Relaxed point defects in GeTi2O6 (P42/mnm)

Each is one defect in a periodic cell, named by the atoms that it adds and removes. Nearby atoms may have rearranged, and its site needn't be the most stable one. Unless it was free, the lattice is the bulk crystal's, which may come from another functional.

One O vacancy (Ge10O59Ti20, charge +2), loosely relaxed in r2SCAN:
89
Lattice="0 4.534 8.8065 9.068 -4.534 0 4.534 9.068 0" pbc="T T T"
O 7.702 -1.379 0.008
Ge 0.023 0.015 0.028
O 1.401 1.39 0.012
O 7.712 3.177 0.012
Ge 9.074 4.536 0.004
O 10.43 5.878 0
O 12.238 3.156 0.051
O 5.893 5.923 0.067
Ti 2.42 2.421 1.276
Ti 6.756 -2.284 1.448
O 5.393 -0.862 1.426
O 9.952 -0.91 1.425
O 3.634 0.892 1.432
O 8.21 0.854 1.416
Ti 11.214 2.141 1.397
O 5.379 3.637 1.425
O 9.923 3.623 1.419
O 3.614 5.348 1.425
O 8.205 5.417 1.431
Ti 6.797 2.248 1.458
O 12.781 5.44 1.462
Ti 6.894 6.855 1.469
O 5.467 8.271 1.475
Ti 9.024 -0.055 2.945
Ti 9.062 4.487 2.948
Ti 4.601 4.593 2.947
Ti 4.332 8.868 2.929
O 7.643 -1.386 2.974
Ti 4.549 0.025 2.955
O 5.931 1.385 2.982
O 10.438 1.359 2.971
O 3.011 3.012 2.979
O 7.668 3.129 2.979
O 5.914 5.941 2.977
O 10.463 5.9 2.969
O 3.09 7.596 2.954
O 7.7 7.666 2.99
O 12.75 5.468 4.341
O 5.481 8.22 4.34
O 3.57 0.922 4.39
O 8.163 0.889 4.413
Ge 11.298 2.214 4.394
Ge 6.801 2.266 4.407
O 0.905 3.552 4.393
O 5.418 3.612 4.392
O 9.976 3.597 4.401
O 3.601 5.408 4.385
O 8.156 5.433 4.394
Ge 6.819 6.817 4.404
Ge 11.318 6.776 4.384
O 9.963 8.161 4.403
Ge 2.406 2.409 4.572
O 10.455 1.344 5.811
O 5.914 1.392 5.826
O 7.669 3.133 5.826
O 10.481 5.906 5.818
O 5.919 5.97 5.808
O 3.153 7.67 5.783
O 7.688 7.675 5.827
O 12.198 7.666 5.804
Ti 4.547 9.065 5.848
O 5.957 10.494 5.811
Ti 9.027 -0.03 5.874
Ti 4.603 4.591 5.887
Ti 9.08 4.567 5.858
Ti 9.084 9.069 5.876
O 3.194 3.206 5.956
Ti 6.812 2.287 7.334
Ti 2.217 6.751 7.261
Ti 11.392 6.843 7.341
O 8.203 0.858 7.393
O 0.857 3.649 7.406
O 9.93 3.619 7.363
O 5.438 3.687 7.39
O 3.673 5.439 7.381
O 8.184 5.392 7.372
Ti 6.845 6.836 7.358
O 5.449 8.242 7.363
O 9.949 8.193 7.377
O 8.175 9.928 7.392
O 3.711 9.985 7.358
Ti 6.774 11.303 7.399
O 10.417 5.845 8.734
O 3.218 7.759 8.698
O 3.188 3.19 8.794
Ge 9.045 4.484 8.79
Ge 4.537 4.56 8.805
O 5.892 5.91 8.799
Ge 4.582 9.114 8.799

One Ti vacancy (Ge10O60Ti19, charge -4), loosely relaxed in r2SCAN:
89
Lattice="0 4.534 8.8065 9.068 -4.534 0 4.534 9.068 0" pbc="T T T"
Ge 4.531 -0.021 0
Ge 9.076 0.029 0.001
O 5.889 1.356 0.008
O 10.422 1.357 0.014
O 3.177 3.181 0.003
O 7.716 3.171 0.008
Ge 9.069 4.544 0
Ge 4.538 9.075 0.024
O 12.683 5.461 1.299
O 5.455 8.144 1.293
O 5.415 -0.864 1.426
O 9.914 -0.89 1.418
O 3.646 0.858 1.42
O 8.184 0.879 1.433
O 5.411 3.658 1.406
O 9.956 3.681 1.43
O 3.691 5.424 1.402
O 8.187 5.398 1.42
Ti 6.921 -2.366 1.503
Ti 2.146 2.135 1.53
Ti 6.796 2.266 1.452
Ti 11.451 2.399 1.537
Ti 6.685 6.903 1.48
Ti 4.554 -0.045 2.919
Ti 9.097 -0.001 2.947
Ti 4.504 4.537 2.913
Ti 9.043 4.583 2.919
O 7.67 -1.376 2.993
O 1.449 1.446 2.999
O 5.925 1.398 2.974
O 10.435 1.353 2.983
O 7.671 3.146 2.976
O 3.172 3.18 2.982
O 5.933 5.911 2.98
O 10.434 5.939 2.996
O 3.083 7.615 3.01
O 7.703 7.663 2.982
O 3.655 0.906 4.412
O 8.15 0.917 4.393
Ge 2.301 2.27 4.405
Ge 6.8 2.27 4.405
Ge 11.295 2.254 4.414
O 0.909 3.632 4.42
O 5.449 3.623 4.396
O 9.945 3.627 4.415
O 3.627 5.433 4.42
O 8.14 5.449 4.402
Ge 6.786 6.81 4.409
Ge 11.354 6.799 4.43
O 9.993 8.158 4.397
O 12.617 5.511 4.5
O 5.517 8.089 4.498
Ti 4.542 9.078 5.6
O 5.932 1.395 5.828
O 10.442 1.388 5.835
O 3.164 3.143 5.828
O 7.663 3.148 5.829
O 7.734 7.641 5.85
O 3.118 7.656 5.832
O 5.956 10.479 5.829
Ti 9.053 0.001 5.874
Ti 4.541 4.523 5.85
Ti 9.053 4.543 5.866
O 5.96 5.873 5.853
O 10.397 5.962 5.855
O 12.171 7.729 5.863
Ti 9.095 9.062 5.87
Ti 6.763 6.845 7.331
O 8.195 0.891 7.374
Ti 6.807 2.275 7.393
O 0.867 3.658 7.363
O 5.412 3.662 7.374
O 9.942 3.669 7.376
O 3.673 5.41 7.38
O 8.186 5.407 7.388
Ti 11.343 6.72 7.384
Ti 2.333 6.86 7.37
O 5.411 8.173 7.359
O 9.946 8.207 7.397
O 3.655 9.938 7.358
O 8.189 9.927 7.364
Ti 6.772 11.31 7.362
O 3.205 3.154 8.77
O 7.697 3.215 8.784
O 1.358 5.887 8.766
O 12.248 7.722 8.779
Ge 4.523 9.05 8.754
O 5.907 10.386 8.771
O 10.393 10.453 8.783

One Ge vacancy (Ge9O60Ti20, charge -4), loosely relaxed in r2SCAN:
89
Lattice="0 4.534 8.8065 9.068 -4.534 0 4.534 9.068 0" pbc="T T T"
O 7.701 -1.337 0.004
Ge 4.508 0.002 0
Ge 9.069 0.014 0.023
O 10.41 1.331 0.009
O 12.174 3.104 0.007
O 7.721 3.169 0.003
Ge 9.093 4.533 0
O 10.422 5.905 0.004
O 5.398 -0.853 1.419
O 9.919 -0.875 1.444
O 3.653 0.873 1.432
O 8.18 0.88 1.436
Ti 2.209 2.234 1.411
Ti 11.369 2.31 1.426
O 5.416 3.658 1.415
O 9.948 3.662 1.438
O 3.68 5.411 1.424
O 8.207 5.387 1.422
Ti 6.866 -2.294 1.472
Ti 6.806 2.247 1.464
Ti 6.749 6.827 1.451
O 12.646 5.483 1.594
O 5.492 8.113 1.591
Ti 4.538 9.065 2.782
Ti 4.556 -0.057 2.938
Ti 4.506 4.52 2.933
Ti 9.042 4.579 2.944
O 7.627 -1.346 3.008
Ti 9.087 0.014 3.036
O 1.4 1.393 2.97
O 5.927 1.396 2.975
O 10.462 1.382 2.993
O 3.162 3.153 2.981
O 7.665 3.157 2.97
O 5.96 5.875 2.993
O 10.401 5.966 3.006
O 7.735 7.63 2.998
O 3.138 7.667 2.985
O 3.62 0.895 4.367
O 8.147 0.937 4.39
Ge 2.268 2.27 4.384
Ge 6.814 2.269 4.405
Ge 11.334 2.267 4.404
O 0.916 3.606 4.382
O 5.45 3.626 4.388
O 9.965 3.624 4.396
O 3.635 5.444 4.412
O 8.15 5.443 4.419
O 12.684 5.463 4.426
Ge 6.787 6.8 4.402
Ge 11.332 6.799 4.423
O 5.453 8.133 4.416
O 9.979 8.175 4.439
O 5.865 1.439 5.808
O 10.463 1.401 5.822
O 3.199 3.103 5.801
O 7.641 3.194 5.813
O 5.935 5.913 5.837
O 10.438 5.916 5.825
O 3.138 7.687 5.814
O 7.673 7.674 5.832
O 12.2 7.676 5.837
Ti 4.515 9.054 5.771
O 5.973 10.415 5.799
Ti 4.559 4.49 5.863
Ti 9.094 4.548 5.873
Ti 9.044 9.126 5.869
Ti 9.06 0.006 6.025
O 8.109 0.956 7.216
O 0.955 3.586 7.214
Ti 6.795 6.821 7.342
Ti 6.736 11.362 7.335
Ti 6.851 2.241 7.356
O 5.394 3.681 7.385
O 9.921 3.658 7.383
O 3.652 5.407 7.37
O 8.185 5.411 7.392
Ti 2.231 6.76 7.38
Ti 11.391 6.835 7.396
O 5.42 8.189 7.371
O 9.947 8.196 7.374
O 3.681 9.944 7.363
O 8.203 9.921 7.387
O 3.178 3.165 8.803
O 5.879 5.9 8.804
O 1.427 5.964 8.8
O 3.191 7.737 8.798
Ge 4.531 9.055 8.784
O 5.899 10.406 8.802

One interstitial O atom (Ge10O61Ti20, charge -2), loosely relaxed in r2SCAN:
91
Lattice="0 4.534 8.8065 9.068 -4.534 0 4.534 9.068 0" pbc="T T T"
O 3.159 -1.305 0.022
Ge 9.115 0.022 0.005
O 3.171 3.125 0.02
O 7.729 3.186 0.038
Ge 9.087 4.544 0.022
O 5.916 5.887 0.018
O 10.468 1.37 0.051
O 4.686 7.712 1.297
O 5.443 -0.875 1.413
O 9.963 -0.915 1.401
O 8.225 0.866 1.437
O 3.869 0.989 1.41
Ti 11.656 2.421 1.45
O 5.419 3.637 1.429
O 10.009 3.692 1.441
O 3.644 5.353 1.419
O 8.196 5.437 1.423
O 12.767 5.429 1.399
Ti 6.87 -2.242 1.488
Ti 6.828 2.189 1.472
Ti 6.607 7.051 1.513
Ti 2.194 1.88 1.55
O 6.329 8.997 1.944
Ti 9.275 -0.016 2.901
O 10.526 1.416 2.933
Ti 4.525 4.42 2.931
Ti 9.039 4.587 2.861
Ti 4.669 9.044 2.886
O 7.726 -1.391 2.973
Ti 4.575 -0.083 2.974
O 5.958 1.389 2.991
O 3.156 3.083 2.979
O 7.689 3.155 2.96
O 5.908 5.979 2.972
O 10.485 5.958 2.978
O 7.852 7.532 3.024
O 3.139 7.711 3.095
O 1.155 1.686 3.157
O 3.586 0.879 4.356
O 8.182 0.923 4.365
Ge 6.837 2.269 4.392
Ge 11.3 2.259 4.432
O 5.469 3.637 4.401
O 9.969 3.625 4.408
O 3.621 5.417 4.397
O 8.143 5.402 4.424
O 12.699 5.417 4.435
Ge 6.827 6.767 4.415
Ge 11.396 6.805 4.4
O 5.503 8.173 4.424
O 10.03 8.196 4.427
Ge 2.295 2.322 4.471
O 0.996 3.751 4.476
Ti 9.008 0.046 5.828
O 5.918 1.413 5.815
O 7.678 3.14 5.828
Ti 9.077 4.491 5.817
O 5.94 5.93 5.842
O 10.452 5.932 5.775
O 3.168 7.653 5.85
O 7.696 7.675 5.818
O 12.227 7.675 5.821
Ti 4.532 9.087 5.833
O 10.448 1.424 5.852
O 3.195 3.135 5.867
Ti 4.518 4.597 5.852
Ti 9.067 9.114 5.882
O 5.946 10.483 5.871
O 8.184 0.934 7.337
Ti 11.217 6.699 7.347
O 9.856 8.163 7.347
Ti 6.772 2.3 7.368
O 0.844 3.642 7.374
O 5.415 3.655 7.382
O 9.969 3.694 7.378
O 3.691 5.414 7.383
O 8.252 5.443 7.385
Ti 6.875 6.845 7.357
Ti 2.302 6.856 7.402
O 5.436 8.195 7.392
O 3.651 9.917 7.391
O 8.21 9.96 7.396
Ti 6.768 11.336 7.415
O 12.041 7.843 8.585
O 1.322 5.836 8.732
Ge 13.504 9.053 8.725
O 7.72 3.202 8.789
Ge 4.576 4.539 8.795
O 5.969 5.871 8.767
Ge 4.525 9.012 8.805
O 10.451 10.425 8.798

One interstitial O atom (Ge10O61Ti20, charge -1, atomic moments summing to 0.9 μB), loosely relaxed in r2SCAN:
91
Lattice="0 4.534 8.8065 9.068 -4.534 0 4.534 9.068 0" pbc="T T T"
O 3.174 -1.314 0.005
Ge 9.089 0.007 0.007
O 10.438 1.361 0.044
O 3.158 3.147 0.045
O 7.719 3.191 0.024
Ge 4.526 4.506 0.004
Ge 9.073 4.545 0.016
O 10.45 5.886 0.007
O 4.908 7.781 1.218
O 5.441 -0.869 1.413
O 9.947 -0.912 1.413
O 8.209 0.87 1.436
O 3.796 0.961 1.435
O 5.414 3.655 1.432
O 9.962 3.683 1.442
O 3.672 5.424 1.412
O 8.196 5.44 1.426
O 12.784 5.415 1.408
Ti 6.866 -2.268 1.474
Ti 2.196 1.987 1.502
Ti 6.824 2.228 1.473
Ti 11.464 2.362 1.451
Ti 6.74 6.93 1.508
O 6.308 8.865 1.962
Ti 9.201 -0.027 2.916
O 10.484 1.408 2.946
Ti 4.515 4.467 2.926
Ti 9.045 4.587 2.913
Ti 4.643 9.007 2.914
O 7.715 -1.4 2.974
Ti 4.614 -0.08 2.976
O 5.952 1.399 2.987
O 3.157 3.128 2.973
O 7.686 3.162 2.97
O 5.929 5.985 2.979
O 10.479 5.954 2.982
O 3.14 7.688 3.028
O 1.245 1.623 3.121
O 7.896 7.525 3.053
O 3.607 0.888 4.36
O 8.164 0.919 4.371
Ge 6.822 2.277 4.394
Ge 11.31 2.267 4.416
O 9.971 3.629 4.396
O 5.464 3.652 4.395
O 3.62 5.439 4.4
O 8.144 5.398 4.442
O 12.712 5.417 4.404
Ge 6.837 6.784 4.425
Ge 11.392 6.798 4.406
O 5.494 8.163 4.436
O 10.046 8.198 4.446
Ge 2.31 2.324 4.455
O 0.973 3.721 4.451
Ti 9.032 0.042 5.823
O 5.91 1.428 5.819
O 10.45 1.426 5.841
O 7.681 3.137 5.831
O 5.943 5.931 5.843
O 10.458 5.919 5.788
O 3.152 7.673 5.836
O 7.697 7.68 5.837
O 12.232 7.662 5.833
Ti 4.54 9.12 5.844
O 3.192 3.145 5.856
Ti 9.073 4.488 5.853
Ti 4.518 4.595 5.851
Ti 9.048 9.121 5.872
O 5.954 10.479 5.856
O 8.169 0.919 7.335
Ti 11.237 6.741 7.332
Ti 6.753 2.296 7.357
O 0.846 3.651 7.353
O 5.413 3.669 7.388
O 9.964 3.68 7.39
O 3.693 5.429 7.383
O 8.228 5.429 7.387
Ti 6.839 6.837 7.358
Ti 2.321 6.867 7.377
O 5.407 8.181 7.389
O 9.886 8.174 7.362
O 3.652 9.922 7.389
O 8.224 9.968 7.389
Ti 6.764 11.349 7.4
Ge 8.981 0.003 8.71
O 1.335 5.842 8.74
O 12.08 7.795 8.669
O 7.714 3.19 8.796
Ge 4.56 4.552 8.805
O 5.942 5.885 8.793
O 5.951 10.384 8.797

One interstitial Ti atom (Ge10O60Ti21, charge +4), loosely relaxed in r2SCAN:
91
Lattice="0 4.534 8.8065 9.068 -4.534 0 4.534 9.068 0" pbc="T T T"
Ge 6.344 -0.092 0.013
O 1.327 1.449 0.001
O 10.357 1.46 0.001
O 3.159 3.205 0.006
Ge 13.52 4.494 0
Ge 4.469 4.578 0.013
O 7.955 0.778 1.329
O 5.606 8.324 1.338
O 5.556 -0.847 1.45
O 9.908 -0.768 1.424
O 9.988 3.731 1.427
O 5.404 3.76 1.434
O 8.153 5.332 1.428
O 12.725 5.367 1.42
Ti 6.779 -2.495 1.549
O 3.483 0.897 1.475
Ti 11.339 2.269 1.484
Ti 2.198 2.509 1.546
Ti 6.736 2.487 1.491
O 3.582 5.385 1.452
Ti 6.801 6.611 1.49
Ti 4.513 -0.002 2.847
O 5.871 1.452 2.947
O 7.697 -1.433 2.983
Ti 8.895 0.049 2.966
O 1.341 1.475 2.987
O 10.362 1.464 2.954
O 7.716 3.102 2.994
O 3.151 3.165 3.013
Ti 9.116 4.453 2.965
Ti 4.46 4.615 3.039
O 10.417 5.942 3.029
O 5.841 5.994 2.999
O 7.702 7.647 2.951
O 3.176 7.67 2.965
Ti 4.647 9.045 2.961
O 3.586 0.886 4.391
O 8.103 0.88 4.445
Ge 2.282 2.28 4.416
Ge 6.753 2.292 4.387
Ge 11.298 2.276 4.372
O 0.927 3.698 4.363
O 5.443 3.684 4.406
O 9.967 3.679 4.448
O 3.56 5.447 4.438
O 8.085 5.416 4.366
O 12.663 5.433 4.352
Ge 6.78 6.816 4.396
Ge 11.338 6.838 4.436
O 5.476 8.219 4.428
O 10.005 8.201 4.373
Ti 9.204 -0.009 5.837
O 5.862 1.423 5.792
O 10.397 1.479 5.823
O 7.682 3.104 5.818
Ti 8.917 4.598 5.842
O 5.873 5.984 5.847
O 10.392 5.98 5.837
O 7.719 7.634 5.798
O 3.133 7.716 5.776
Ti 9.064 9.041 5.763
Ti 4.432 9.188 5.837
O 5.847 10.528 5.802
O 3.169 3.114 5.858
Ti 4.565 4.539 5.95
O 12.276 7.654 5.852
Ti 6.807 2.056 7.255
O 3.484 5.444 7.316
Ti 11.292 6.859 7.32
Ti 6.753 7.029 7.304
Ti 2.232 7.062 7.26
Ti 6.807 11.159 7.31
O 8.19 0.828 7.382
O 5.556 3.703 7.369
O 9.908 3.761 7.38
O 5.398 8.288 7.38
O 9.982 8.26 7.352
O 3.577 9.916 7.374
O 8.143 9.858 7.357
O 1.081 3.795 7.474
O 7.971 5.324 7.465
O 3.243 2.922 8.801
O 7.668 3.175 8.802
Ge 9.131 4.638 8.804
Ti 2.739 4.66 8.79
O 5.794 6.103 8.801
O 7.759 7.712 8.802
O 12.289 7.664 8.804
Ge 9.081 9.058 8.788
O 10.393 10.438 8.8
O 5.789 10.456 8.804

One interstitial Ge atom (Ge11O60Ti20, charge +4), loosely relaxed in r2SCAN:
91
Lattice="0 4.534 8.8065 9.068 -4.534 0 4.534 9.068 0" pbc="T T T"
O 7.697 3.146 0.034
O 5.932 5.885 0.031
O 7.854 -1.52 0.204
O 1.229 1.49 0.208
Ti 6.367 -2.4 1.433
O 5.382 -0.876 1.406
O 10.041 -0.779 1.441
O 3.693 0.84 1.411
O 8.189 0.866 1.411
Ti 6.695 2.244 1.428
Ti 11.352 2.255 1.408
Ti 2.715 2.367 1.449
O 5.342 3.609 1.437
O 9.979 3.653 1.418
O 12.646 5.29 1.441
O 3.648 5.37 1.423
O 8.281 5.42 1.426
Ti 6.911 6.797 1.426
O 5.438 8.176 1.417
Ge 9.079 -2.277 1.594
O 7.821 -1.529 2.824
O 1.269 1.503 2.828
Ti 4.537 -0.028 3.033
Ti 9.012 0.278 3.005
O 5.916 1.374 2.983
O 10.454 1.444 2.988
O 3.192 3.126 3.042
O 7.684 3.078 2.977
Ti 9.025 4.397 2.961
Ti 4.568 4.652 2.979
O 5.937 5.946 2.973
O 10.428 5.912 3.029
O 3.186 7.595 2.987
O 7.702 7.643 2.984
Ti 4.623 8.784 3.026
O 0.905 3.683 4.346
O 12.727 5.359 4.338
O 3.574 0.87 4.381
Ge 2.221 2.299 4.392
Ge 6.746 2.274 4.412
O 5.452 3.641 4.399
O 10.003 3.609 4.408
O 3.619 5.436 4.43
O 8.158 5.379 4.396
Ge 6.858 6.743 4.419
Ge 11.418 6.737 4.368
Ge 2.287 6.795 4.438
O 10.06 8.158 4.377
O 8.107 0.896 4.467
O 5.511 8.128 4.473
O 10.443 1.394 5.832
O 3.15 3.113 5.824
O 7.69 3.111 5.821
O 5.925 5.912 5.835
O 10.502 5.892 5.805
O 7.739 7.623 5.822
O 12.266 7.621 5.783
O 5.885 10.501 5.788
Ti 9.13 -0.091 5.869
O 5.914 1.396 5.858
Ti 4.566 4.495 5.886
Ti 9.092 4.532 5.86
O 3.127 7.675 5.872
Ti 4.477 9.099 5.903
Ti 9.093 9.054 5.877
Ti 6.915 2.246 7.314
Ti 2.204 6.758 7.335
Ti 6.788 6.829 7.309
Ti 11.319 6.789 7.296
Ti 6.844 11.271 7.312
O 8.226 0.843 7.408
O 9.915 3.646 7.41
O 0.931 3.667 7.388
O 5.484 3.667 7.39
O 3.585 5.368 7.392
O 8.162 5.375 7.37
O 5.461 8.231 7.367
O 9.948 8.151 7.363
O 8.165 9.873 7.365
O 3.688 9.962 7.391
O 3.243 7.721 8.704
O 10.376 10.375 8.693
O 3.216 3.147 8.777
Ge 4.541 4.521 8.755
Ge 9.069 4.627 8.775
O 5.867 5.885 8.786
O 10.434 5.906 8.786
O 12.262 7.663 8.789
Ge 9.04 8.986 8.794
Ge 4.596 9.103 8.801
Ge 4.539 13.482 8.79

One interstitial Ge atom (Ge11O60Ti20, charge +2), loosely relaxed in r2SCAN:
91
Lattice="0 4.534 8.8065 9.068 -4.534 0 4.534 9.068 0" pbc="T T T"
O 2.99 -1.43 0.01
Ge 3.374 0.324 0
O 1.629 1.143 0.003
O 10.388 1.388 0.002
O 3.128 3.157 0.003
O 7.726 3.281 0.001
Ge 4.571 8.989 0.004
O 9.795 -0.893 1.351
O 8.162 0.945 1.439
O 5.358 3.662 1.422
O 9.966 3.718 1.417
O 3.61 5.396 1.415
O 8.208 5.449 1.429
O 12.831 5.462 1.364
Ti 11.342 2.26 1.452
Ti 6.778 2.405 1.49
Ti 6.75 6.657 1.486
O 5.391 8.154 1.454
Ti 6.86 -2.449 1.567
Ti 2.141 2.47 1.56
O 5.491 -0.96 1.679
O 3.54 0.988 1.689
O 10.408 1.414 2.939
Ti 9.11 4.487 2.941
O 7.713 -1.418 3.004
Ti 4.5 -0.002 2.961
Ti 8.935 0.083 2.96
O 1.327 1.444 3.012
O 5.935 1.419 2.961
O 3.062 3.21 2.999
O 7.694 3.182 2.988
Ti 4.493 4.57 2.978
O 5.883 5.922 3.003
O 10.501 5.895 3.019
O 3.115 7.707 2.953
O 7.636 7.679 2.982
Ti 4.597 9.017 2.973
O 5.414 3.622 4.339
O 3.573 5.486 4.345
O 8.128 0.912 4.411
Ge 2.253 2.277 4.427
Ge 6.776 2.299 4.378
Ge 11.286 2.276 4.356
O 0.9 3.665 4.394
O 9.957 3.656 4.405
O 8.148 5.47 4.377
O 12.674 5.453 4.396
Ge 6.782 6.819 4.402
Ge 11.347 6.833 4.445
O 5.418 8.171 4.425
O 3.614 0.95 4.464
O 9.99 8.156 4.454
Ti 9.165 -0.036 5.846
O 5.966 1.362 5.804
O 10.385 1.462 5.798
O 7.7 3.129 5.794
O 3.095 3.154 5.842
Ti 4.531 4.58 5.84
Ti 8.967 4.623 5.83
O 10.448 5.932 5.845
O 5.929 5.961 5.82
O 3.065 7.749 5.779
O 7.679 7.718 5.799
Ti 9.072 9.072 5.824
O 5.869 10.462 5.816
O 12.223 7.693 5.865
Ti 4.458 9.159 5.859
O 5.483 3.582 7.115
O 3.535 5.534 7.119
Ti 6.886 2.103 7.245
Ti 2.178 7.032 7.234
O 8.175 5.49 7.347
Ti 11.29 6.846 7.347
Ti 6.819 6.985 7.32
Ti 6.787 11.236 7.314
O 0.868 3.63 7.364
O 9.802 3.646 7.437
O 5.357 8.194 7.37
O 9.953 8.24 7.386
O 3.596 9.92 7.385
O 8.207 9.979 7.381
O 8.301 0.934 7.451
O 7.4 3.43 8.797
Ge 5.647 4.252 8.799
Ge 8.99 4.653 8.797
O 6.042 6.003 8.793
O 12.243 7.717 8.801
Ge 4.479 9.055 8.806
Ge 9.088 9.118 8.803
O 5.836 10.361 8.801
O 10.438 10.479 8.802

O in place of one Ti atom (Ge10O61Ti19, charge -2), loosely relaxed in r2SCAN:
90
Lattice="0 4.534 8.8065 9.068 -4.534 0 4.534 9.068 0" pbc="T T T"
O 10.432 1.367 0.017
O 3.186 3.196 0.032
O 7.716 3.183 0.007
O 12.241 3.187 0
Ge 9.078 4.546 0
O 5.558 8.14 1.142
O 12.706 5.439 1.31
O 5.41 -0.873 1.421
O 9.928 -0.862 1.423
O 3.638 0.852 1.404
O 8.212 0.901 1.433
Ti 11.322 2.226 1.404
Ti 6.78 2.257 1.445
O 5.414 3.653 1.427
O 9.989 3.671 1.429
O 3.697 5.425 1.401
O 8.222 5.406 1.421
Ti 6.729 6.875 1.446
Ti 6.907 -2.415 1.477
Ti 2.143 2.129 1.535
Ti 4.552 -0.054 2.888
Ti 9.054 -0.042 2.943
Ti 4.499 4.517 2.925
Ti 9.05 4.539 2.921
O 7.669 -1.358 2.986
O 1.433 1.437 3.003
O 5.937 1.387 2.966
O 10.523 1.447 2.981
O 3.154 3.188 2.973
O 7.684 3.152 2.971
O 5.933 5.901 2.952
O 10.459 5.937 2.991
O 7.647 7.688 2.991
O 3.265 7.578 3.078
O 4.56 8.29 3.247
O 3.658 0.943 4.374
O 8.179 0.943 4.367
Ge 2.28 2.29 4.394
Ge 6.806 2.275 4.392
O 5.452 3.622 4.39
O 9.999 3.638 4.408
O 0.914 3.653 4.416
O 3.624 5.421 4.448
O 8.172 5.435 4.393
Ge 6.821 6.721 4.374
Ge 11.283 6.852 4.412
O 9.946 8.166 4.4
Ge 2.25 6.786 4.482
O 5.268 7.957 4.451
O 12.593 5.613 4.628
O 5.931 1.396 5.814
O 3.164 3.128 5.824
O 7.681 3.146 5.819
O 5.959 5.887 5.83
O 7.604 7.711 5.777
Ti 4.442 9.238 5.786
Ti 9.028 9.164 5.832
O 5.976 10.422 5.801
Ti 9.081 0.068 5.865
O 10.445 1.406 5.865
Ti 4.558 4.527 5.852
Ti 9.098 4.541 5.883
O 10.384 5.986 5.862
O 3.114 7.693 5.863
O 12.134 7.797 5.851
O 0.855 3.642 7.314
Ti 6.784 6.881 7.323
Ti 11.335 6.893 7.308
O 8.198 0.895 7.37
Ti 6.821 2.309 7.371
O 5.435 3.673 7.368
O 9.947 3.69 7.388
O 3.679 5.418 7.376
O 8.189 5.431 7.382
Ti 2.366 6.873 7.418
O 5.39 8.179 7.369
O 9.92 8.194 7.386
O 8.196 9.92 7.36
O 3.649 9.973 7.389
Ti 6.788 11.355 7.359
O 3.254 3.132 8.724
Ge 9.072 0.015 8.802
O 7.7 3.211 8.792
Ge 4.549 4.527 8.795
Ge 9.049 4.552 8.805
O 1.352 5.914 8.756
O 5.897 5.894 8.804
Ge 4.549 9.059 8.785
O 5.935 10.365 8.754
O 10.415 10.442 8.766

O in place of one Ti atom (Ge10O61Ti19, charge -4), loosely relaxed in r2SCAN:
90
Lattice="0 4.534 8.8065 9.068 -4.534 0 4.534 9.068 0" pbc="T T T"
Ge 4.542 -0.039 0.011
Ge 9.09 0.005 0.009
O 5.893 1.347 0.016
O 10.426 1.343 0.034
O 3.173 3.142 0.022
O 7.723 3.162 0.018
Ge 9.073 4.527 0.011
O 12.405 5.064 1.166
O 5.464 8.144 1.278
O 5.438 -0.862 1.444
O 9.95 -0.876 1.445
O 3.654 0.842 1.419
O 8.187 0.867 1.419
O 5.417 3.646 1.416
O 9.97 3.677 1.43
O 3.695 5.41 1.404
O 8.194 5.39 1.431
Ti 6.882 -2.304 1.51
Ti 2.117 2.114 1.543
Ti 6.793 2.267 1.459
Ti 11.471 2.424 1.538
Ti 6.693 6.891 1.487
O 8.494 -3.059 2.046
Ti 4.527 -0.01 2.945
Ti 9.073 0.015 2.938
Ti 4.485 4.547 2.917
Ti 9.049 4.59 2.933
O 5.941 1.393 2.988
O 10.443 1.364 2.98
O 7.683 3.144 2.975
O 3.186 3.183 2.989
O 5.939 5.91 2.982
O 10.45 5.942 2.998
O 3.109 7.594 3.031
O 7.699 7.671 2.985
O 7.567 -1.198 3.067
O 1.591 1.372 3.053
O 8.191 0.962 4.424
Ge 11.295 2.24 4.419
Ge 2.338 2.282 4.432
Ge 6.808 2.279 4.411
O 0.91 3.606 4.397
O 5.46 3.62 4.402
O 9.953 3.622 4.42
O 3.638 5.42 4.438
O 8.146 5.445 4.402
Ge 6.791 6.806 4.414
Ge 11.359 6.815 4.433
O 9.953 8.132 4.409
O 3.709 0.914 4.45
O 5.516 8.073 4.505
O 12.626 5.531 4.551
Ti 4.55 9.067 5.617
Ti 9.045 -0.018 5.836
O 5.953 1.382 5.836
O 10.46 1.371 5.844
O 3.191 3.136 5.847
O 7.663 3.157 5.836
O 10.391 5.952 5.843
O 3.121 7.64 5.845
O 5.983 10.456 5.835
Ti 4.564 4.51 5.856
Ti 9.057 4.512 5.877
O 5.972 5.865 5.861
O 7.735 7.631 5.861
O 12.158 7.734 5.876
Ti 9.126 9.008 5.885
O 8.202 0.855 7.347
O 0.916 3.621 7.303
Ti 6.77 6.821 7.344
Ti 6.799 2.238 7.391
O 5.441 3.667 7.386
O 9.959 3.663 7.381
O 3.675 5.391 7.396
O 8.192 5.389 7.403
Ti 11.33 6.65 7.381
Ti 2.344 6.828 7.37
O 5.42 8.155 7.372
O 9.96 8.186 7.417
O 3.651 9.882 7.36
O 8.192 9.896 7.375
Ti 6.808 11.25 7.367
O 12.299 7.619 8.715
Ge 4.596 13.504 8.718
O 3.222 3.131 8.777
O 7.743 3.154 8.794
O 1.305 5.868 8.783
Ge 4.523 9.019 8.766
O 5.906 10.375 8.781
O 10.355 10.474 8.759
